Relaxed structures from a DFT study of an ordered monolayer of the thiol C6H6S (R-SH → RS* + H*, R = phenyl, H* on a surface anion) on bare monoclinic HfO2(-111)

They can include metastable forms, forms that only their symmetry keeps from distorting, and reference structures, such as a clean host or a free molecule. Many lattices were held, and may come from another functional. Learned potentials proposed many of the starting structures, and made any amorphous part.

A slab (12 C, 12 H, 12 Hf, 24 O and 2 S atoms), relaxed in rev-vdW-DF2 with the first 12 atoms held:
62
Lattice="6.2653 3.6776 0 -5.6051 3.6776 0 0 0 36" pbc="T T F"
O -3.946 3.174 1
O 4.985 4.093 1.448
O -1.22 4.177 1.553
Hf -2.428 2.306 1.904
O 2.559 4.306 1.949
O 1.771 1.988 2.135
Hf 3.791 2.556 2.16
Hf 0.645 3.773 2.445
Hf -5.026 3.994 2.425
O 0.221 5.776 2.943
O -0.571 2.208 3.154
O -3.358 3.061 3.492
O 3.727 2.893 4.131
O 1.031 3.843 4.502
O 0.233 0.273 4.735
Hf -0.116 5.702 5.04
O -1.384 4.1 5.242
Hf -0.283 2.252 5.297
O -2.223 1.673 5.548
Hf -3.343 3.491 5.488
Hf 2.763 3.79 5.753
O 1.792 1.815 6.056
O 1.62 5.604 6.271
O 4.508 2.914 6.615
O -0.243 2.654 7.332
O -3.018 3.543 7.653
O 2.423 3.678 7.851
Hf 1.483 1.698 8.192
Hf 2.016 5.653 8.505
Hf 4.487 3.212 8.581
O -5.368 3.793 8.596
O 0.046 5.09 8.709
Hf -1.262 3.5 8.898
O -2.186 1.542 9.087
O -2.357 5.354 9.293
O 0.527 2.62 9.833
H 1.064 3.291 10.328
H 5.537 3.742 10.9
S 2.168 5.437 11.056
H 2.229 1.686 11.646
S -1.133 3.521 11.714
H -1.227 2.178 11.851
C 5.535 3.248 11.882
C 0.923 5.981 12.179
H 3.833 4.359 12.592
C -3.289 4.962 12.658
C 4.63 3.662 12.865
C -2.34 3.979 12.936
H 0.76 2.526 13.467
C 0.998 5.489 13.496
C 1.494 1.748 13.686
H 1.774 4.76 13.745
C 4.72 3.173 14.167
C -2.22 3.445 14.226
H -1.47 2.678 14.434
C 0.111 5.922 14.477
H 4.004 3.495 14.927
C 1.608 1.226 14.975
C -3.058 3.904 15.241
H 0.197 5.526 15.493
H 0.955 1.59 15.773
H -2.971 3.481 16.244

A slab (12 C, 12 H, 12 Hf, 24 O and 2 S atoms), relaxed in rev-vdW-DF2 with the first 12 atoms held:
62
Lattice="6.2653 3.6776 0 -5.6051 3.6776 0 0 0 36" pbc="T T F"
O -3.946 3.174 1
O 4.985 4.093 1.448
O -1.22 4.177 1.553
Hf -2.428 2.306 1.904
O 2.559 4.306 1.949
O 1.771 1.988 2.135
Hf 3.791 2.556 2.16
Hf 0.645 3.773 2.445
Hf -5.026 3.994 2.425
O 0.221 5.776 2.943
O -0.571 2.208 3.154
O -3.358 3.061 3.492
O 3.733 2.905 4.13
O 1.038 3.857 4.502
O 0.228 0.273 4.741
Hf -0.11 5.701 5.031
O -1.393 4.101 5.187
Hf -0.291 2.264 5.301
Hf -3.342 3.508 5.49
O -2.219 1.672 5.576
Hf 2.761 3.786 5.756
O 1.77 1.831 6.049
O 1.622 5.609 6.294
O 4.486 2.845 6.616
O -0.224 2.774 7.323
O -2.988 3.589 7.615
O 2.409 3.689 7.851
Hf 1.484 1.736 8.196
O -5.367 3.806 8.437
Hf 2.054 5.69 8.468
Hf 4.519 3.219 8.559
O -2.15 1.519 8.935
Hf -1.271 3.517 8.916
O 0.136 5.137 8.972
O -2.329 5.381 9.259
O 0.399 2.556 9.835
H 0.985 2.919 10.551
S -3.231 2.765 10.856
H -0.291 0.403 11.003
S 2.816 3.356 11.714
C 0.222 0.503 11.961
H 2.75 2.061 12.131
C -4.082 3.689 12.109
H 0.256 4.629 12.083
H -1.421 1.548 12.854
C -0.414 1.157 13.016
C 0.753 4.592 13.058
C 2.037 4.05 13.168
C -3.438 3.846 13.353
H -2.427 3.45 13.488
H -0.902 5.491 14.092
C 0.226 1.308 14.247
C 0.104 5.078 14.191
C 2.683 4.033 14.409
C -4.086 4.484 14.412
H 3.7 3.646 14.487
H -0.273 1.829 15.068
H -3.571 4.591 15.371
C 0.732 5.032 15.437
C 2.025 4.515 15.542
H 0.22 5.415 16.323
H 2.532 4.493 16.51

A slab (12 C, 12 H, 12 Hf, 24 O and 2 S atoms), relaxed in rev-vdW-DF2 with the first 12 atoms held:
62
Lattice="6.2653 3.6776 0 -5.6051 3.6776 0 0 0 36" pbc="T T F"
O -3.946 3.174 1
O 4.985 4.093 1.448
O -1.22 4.177 1.553
Hf -2.428 2.306 1.904
O 2.559 4.306 1.949
O 1.771 1.988 2.135
Hf 3.791 2.556 2.16
Hf 0.645 3.773 2.445
Hf -5.026 3.994 2.425
O 0.221 5.776 2.943
O -0.571 2.208 3.154
O -3.358 3.061 3.492
O 3.717 2.869 4.128
O 1.023 3.826 4.504
O 0.244 0.278 4.732
Hf -0.111 5.694 5.028
Hf -0.286 2.24 5.314
O -1.375 4.097 5.304
O -2.235 1.671 5.498
Hf -3.342 3.477 5.498
Hf 2.759 3.799 5.736
O 1.807 1.807 6.099
O 1.613 5.607 6.253
O 4.533 2.967 6.569
O -0.319 2.499 7.364
O -3.029 3.432 7.723
O 2.488 3.741 7.833
Hf 1.434 1.668 8.21
Hf 4.505 3.162 8.519
O 0.02 5.081 8.522
Hf 1.978 5.627 8.565
O -5.379 3.76 8.681
Hf -1.241 3.557 8.972
O -2.353 5.386 9.193
O -2.213 1.469 9.368
O 0.532 2.671 9.753
H -2.193 1.557 10.362
H 0.946 3.316 10.408
S 1.403 5.256 11.046
H 3.435 3.093 11.162
S -1.836 3.749 11.452
H 0.208 1.479 11.631
C 3.467 3.687 12.083
C 2.572 4.751 12.278
C 0.135 2.03 12.568
C -0.787 3.076 12.72
H -0.588 6.143 12.919
C 4.315 3.278 13.113
H -3.875 4.576 13.446
C 2.498 5.35 13.544
C 0.986 1.68 13.619
H 1.78 6.155 13.714
C -0.89 3.694 13.983
H -1.629 4.485 14.13
C 4.245 3.885 14.365
C 3.323 4.912 14.578
C 0.901 2.32 14.854
C -0.061 3.317 15.036
H 4.91 3.563 15.17
H 3.25 5.39 15.559
H 1.578 2.047 15.667
H -0.157 3.823 16.001

A slab (6 C, 6 H, 12 Hf, 24 O and 1 S atoms), relaxed in rev-vdW-DF2 with the first 12 atoms held:
49
Lattice="6.2653 3.6776 0 -5.6051 3.6776 0 0 0 36" pbc="T T F"
O -3.946 3.174 1
O 4.985 4.093 1.448
O -1.22 4.177 1.553
Hf -2.428 2.306 1.904
O 2.559 4.306 1.949
O 1.771 1.988 2.135
Hf 3.791 2.556 2.16
Hf 0.645 3.773 2.445
Hf -5.026 3.994 2.425
O 0.221 5.776 2.943
O -0.571 2.208 3.154
O -3.358 3.061 3.492
O 3.731 2.901 4.129
O 1.037 3.854 4.503
O 0.228 0.275 4.739
Hf -0.108 5.702 5.03
O -1.39 4.102 5.197
Hf -0.289 2.264 5.307
Hf -3.343 3.512 5.489
O -2.217 1.675 5.583
Hf 2.763 3.785 5.752
O 1.765 1.829 6.059
O 1.627 5.613 6.282
O 4.489 2.853 6.608
O -0.224 2.769 7.34
O -2.989 3.596 7.622
O 2.413 3.681 7.839
Hf 1.484 1.74 8.219
O -5.361 3.8 8.454
Hf 2.046 5.676 8.456
Hf 4.524 3.214 8.554
Hf -1.295 3.513 8.912
O 0.117 5.122 8.906
O -2.156 1.507 8.952
O -2.336 5.394 9.3
O 0.392 2.589 9.841
H 0.571 2.332 10.769
S -3.352 2.741 10.833
H 0.099 6.236 11.41
C -4.433 3.81 11.735
C 0.469 7.16 11.869
H -2.894 5.233 12.263
C 1.655 1.293 12.365
C 5.214 4.308 12.592
H 4.153 4.056 12.665
C 0.786 2.116 13.093
C -0.57 1.793 13.202
H 1.173 3.022 13.565
H -1.25 2.447 13.751

A slab (6 C, 6 H, 12 Hf, 24 O and 1 S atoms), relaxed in rev-vdW-DF2 with the first 12 atoms held:
49
Lattice="6.2653 3.6776 0 -5.6051 3.6776 0 0 0 36" pbc="T T F"
O -3.946 3.174 1
O 4.985 4.093 1.448
O -1.22 4.177 1.553
Hf -2.428 2.306 1.904
O 2.559 4.306 1.949
O 1.771 1.988 2.135
Hf 3.791 2.556 2.16
Hf 0.645 3.773 2.445
Hf -5.026 3.994 2.425
O 0.221 5.776 2.943
O -0.571 2.208 3.154
O -3.358 3.061 3.492
O 3.732 2.911 4.135
O 1.036 3.845 4.501
O 0.233 0.275 4.736
Hf -0.121 5.704 5.051
O -1.392 4.103 5.206
Hf -0.278 2.255 5.276
Hf -3.345 3.499 5.483
O -2.212 1.678 5.573
Hf 2.773 3.788 5.767
O 1.785 1.827 6.062
O 1.625 5.599 6.267
O 4.49 2.882 6.643
O -0.209 2.748 7.296
O -3.01 3.569 7.618
O 2.438 3.694 7.892
Hf 1.499 1.715 8.201
O 0.214 0.158 8.456
Hf 2.034 5.688 8.485
Hf 4.499 3.234 8.634
Hf -1.238 3.513 8.818
O 0.084 5.117 8.757
O -2.179 1.608 9.088
O -2.346 5.326 9.281
O 0.409 2.581 9.859
H 0.932 3.161 10.448
S 2.124 5.966 11.022
H -0.728 0.597 11.146
C 5.177 3.306 11.518
C 0.464 5.9 11.614
C 3.869 3.178 12.01
H 3.205 4.043 11.95
C 0.007 4.707 12.207
H 0.708 3.879 12.349
C -2.19 5.654 12.55
C -1.309 4.575 12.65
H 2.385 1.875 12.899
H -1.643 3.629 13.083
